Relaxed crystal structures

MgTe2 (Pa-3), relaxed in rev-vdW-DF2:
{"group": "Pa-3", "cell": {"a": 7.062}, "sites": [["Mg", "4a", 0, 0, 0], ["Te", "8c", 0.3857, 0.3857, 0.3857]]}

BeTe2 (P-421m), relaxed in rev-vdW-DF2:
{"group": "P-42_1m", "cell": {"a": 5.462, "c": 5.606}, "sites": [["Be", "2a", 0, 0, 0], ["Te", "4e", 0.1828, 0.6828, 0.2495]]}

GaAsTe (Pmc21), relaxed in rev-vdW-DF2:
{"group": "Pmc2_1", "cell": {"a": 3.942, "b": 7.834, "c": 11.456}, "sites": [["Ga", "2a", 0, 0.9451, 0], ["Ga", "2b", 0.5, 0.1943, 0.1987], ["Te", "2b", 0.5, 0.8606, 0.148], ["Te", "2a", 0, 0.3003, 0.3362], ["As", "2a", 0, 0.2372, 0.9142], ["As", "2b", 0.5, 0.373, 0.0225]]}

GaAsTe (P21), relaxed in rev-vdW-DF2:
{"group": "P2_1", "cell": {"a": 5.601, "b": 5.59, "c": 5.392, "beta": 90.44}, "sites": [["Ga", "2a", 0.7848, 0, -0.0006], ["As", "2a", 0.9276, 0.6858, 0.2922], ["Te", "2a", 0.5912, 0.3514, 0.2827]]}

MgTe2 (P-421m), relaxed in rev-vdW-DF2:
{"group": "P-42_1m", "cell": {"a": 6.403, "c": 4.622}, "sites": [["Mg", "2a", 0, 0, 0], ["Te", "4e", 0.156, 0.656, 0.3288]]}

GaSbTe (Pmc21), relaxed in rev-vdW-DF2:
{"group": "Pmc2_1", "cell": {"a": 4.137, "b": 8.456, "c": 11.423}, "sites": [["Ga", "2a", 0, 0.9821, 0], ["Ga", "2b", 0.5, 0.2055, 0.2109], ["Te", "2b", 0.5, 0.9033, 0.1438], ["Te", "2a", 0, 0.2684, 0.3539], ["Sb", "2a", 0, 0.2726, 0.9015], ["Sb", "2b", 0.5, 0.4172, 0.0397]]}

LaSbTe (P4/nmm), relaxed in rev-vdW-DF2:
{"group": "P4/nmm", "origin": 2, "cell": {"a": 4.403, "c": 9.576}, "sites": [["La", "2c", 0.25, 0.25, 0.2772], ["Sb", "2a", 0.75, 0.25, 0], ["Te", "2c", 0.25, 0.25, 0.6279]]}

LaSbTe (Pnma), relaxed in rev-vdW-DF2:
{"group": "Pnma", "cell": {"a": 19.153, "b": 4.401, "c": 4.404}, "sites": [["La", "4c", 0.1392, 0.25, 0.7429], ["Sb", "4c", 0.0002, 0.25, 0.2364], ["Te", "4c", 0.3139, 0.25, 0.7436]]}

BeTe2 (P-421m), relaxed in rVV10:
{"group": "P-42_1m", "cell": {"a": 5.509, "c": 5.714}, "sites": [["Be", "2a", 0, 0, 0], ["Te", "4e", 0.1833, 0.6833, 0.2471]]}
